Relaxed point defects in TeW2Zn3O12 (P2/c)

Each is one defect in a periodic cell, named by the atoms that it adds and removes. Nearby atoms may have rearranged, and its site needn't be the most stable one. Unless it was free, the lattice is the bulk crystal's, which may come from another functional.

One O vacancy (O95Te8W16Zn24), relaxed in HSE06:
143
Lattice="9.4042 -5.7286 -0.0514 9.4042 5.7286 -0.0514 -0.4203 0 14.8454" pbc="T T T"
O 8.406 -0.662 0.213
O 13.062 -0.611 0.203
O 17.834 -0.586 0.187
O 3.685 -0.563 0.258
O 8.177 -3.61 0.416
O 8.197 2.067 0.421
O 12.886 2.105 0.419
O 3.542 2.163 0.557
W 9.406 -4.682 1.118
Zn 7.057 -1.82 1.234
Zn 11.768 -1.804 1.248
W 9.429 1.034 1.154
W 4.78 1.062 1.22
W 14.107 1.053 1.151
Zn 7.102 3.995 1.22
Zn 11.753 3.96 1.2
O 5.859 -3.565 1.941
O 10.569 -3.57 1.876
O 10.566 2.142 1.915
O 5.92 2.17 1.97
O 0.976 -0.572 2.135
O 5.663 -0.59 2.118
O 10.356 -0.622 2.078
O 15.053 -0.6 2.065
O 8.343 -5.122 2.716
O 8.351 0.585 2.733
O 13.039 0.593 2.723
O 3.66 0.61 2.781
O 3.443 -2.122 2.906
O 8.138 -2.134 2.889
O 12.858 -2.137 2.897
O 8.163 3.606 2.875
Zn 11.644 -3.72 3.638
Zn 11.644 2.043 3.641
Te 9.321 4.847 3.643
Zn 6.961 -3.703 3.668
Te 4.598 -0.893 3.695
Te 9.306 -0.908 3.661
Te 14.021 -0.903 3.653
Zn 6.992 2.065 3.691
O 10.474 -2.134 4.426
O 15.196 -2.114 4.436
O 10.472 3.606 4.422
O 5.762 -2.124 4.46
O 10.281 -5.112 4.561
O 5.58 0.608 4.619
O 10.275 0.595 4.582
O 14.969 0.616 4.556
O 8.262 -0.591 5.24
O 12.965 -0.583 5.226
O 17.663 -0.57 5.153
O 3.555 -0.575 5.266
O 8.043 -3.537 5.382
O 12.756 -3.534 5.38
O 8.06 2.182 5.418
O 12.737 2.193 5.369
W 9.183 -4.652 6.142
Zn 6.838 -1.762 6.109
Zn 11.56 -1.802 6.084
W 13.878 1.083 6.123
Zn 6.9 3.967 6.137
Zn 11.551 3.965 6.072
W 4.505 1.087 6.183
W 9.199 1.057 6.163
O 5.704 -3.595 6.908
O 10.411 -3.592 6.87
O 5.723 2.134 6.933
O 10.43 2.102 6.888
O 0.805 -0.608 7.104
O 5.514 -0.57 7.134
O 10.232 -0.615 7.117
O 14.933 -0.582 7.071
O 17.547 0.629 7.543
O 12.87 0.637 7.618
O 3.457 0.649 7.663
O 8.176 0.619 7.655
O 7.965 -2.081 7.842
O 3.253 -2.066 7.88
O 12.676 -2.077 7.868
O 7.961 3.684 7.888
Zn 6.808 -3.925 8.607
Zn 11.522 -3.909 8.619
W 9.195 -1.053 8.591
W 4.462 -0.996 8.614
W 13.926 -1.016 8.552
Zn 11.538 1.829 8.644
W 9.249 4.717 8.595
Zn 6.848 1.83 8.672
O 10.36 3.56 9.334
O 10.114 -5.112 9.359
O 10.306 -2.159 9.43
O 5.597 -2.099 9.38
O 15.045 -2.117 9.353
O 10.142 0.602 9.507
O 14.819 0.63 9.49
O 5.377 0.681 9.541
O 8.101 -0.567 10.149
O 12.817 -0.529 10.128
O 17.578 -0.52 10.137
O 7.793 -3.557 10.25
O 3.382 -0.537 10.199
O 7.923 2.151 10.328
O 12.626 2.178 10.303
O 12.483 -3.564 10.372
Zn 11.571 -1.784 11.018
Te 9.079 -4.68 11.056
Zn 6.702 -2.019 11.083
Te 9.085 0.902 11.075
Te 13.786 0.946 11.076
Te 4.336 0.957 11.126
Zn 11.42 3.716 11.1
Zn 6.794 3.776 11.107
O 5.538 -3.569 11.926
O 10.255 2.103 11.868
O 5.513 2.176 11.89
O 5.311 -0.551 12.036
O 10.07 -0.638 11.969
O 14.734 -0.581 11.981
O 10.102 4.993 12.049
O 17.4 0.507 12.614
O 12.722 0.6 12.635
O 3.283 0.637 12.706
O 8.051 0.554 12.65
O 7.868 -2.201 12.778
O 12.499 -2.172 12.807
O 7.823 3.511 12.845
O 12.54 3.561 12.834
Zn 6.664 -4.032 13.527
Zn 6.668 1.812 13.501
Zn 11.325 1.815 13.536
W 9.018 4.652 13.514
W 8.991 -1.088 13.565
W 13.67 -1.052 13.562
W 4.277 -1.043 13.618
Zn 11.481 -3.912 13.702
O 10.234 -2.199 14.201
O 14.896 -2.089 14.298
O 5.506 -2.076 14.352
O 10.197 3.607 14.369
O 10.031 -5.084 14.457
O 5.327 0.639 14.544
O 10.029 0.556 14.509
O 14.696 0.591 14.497
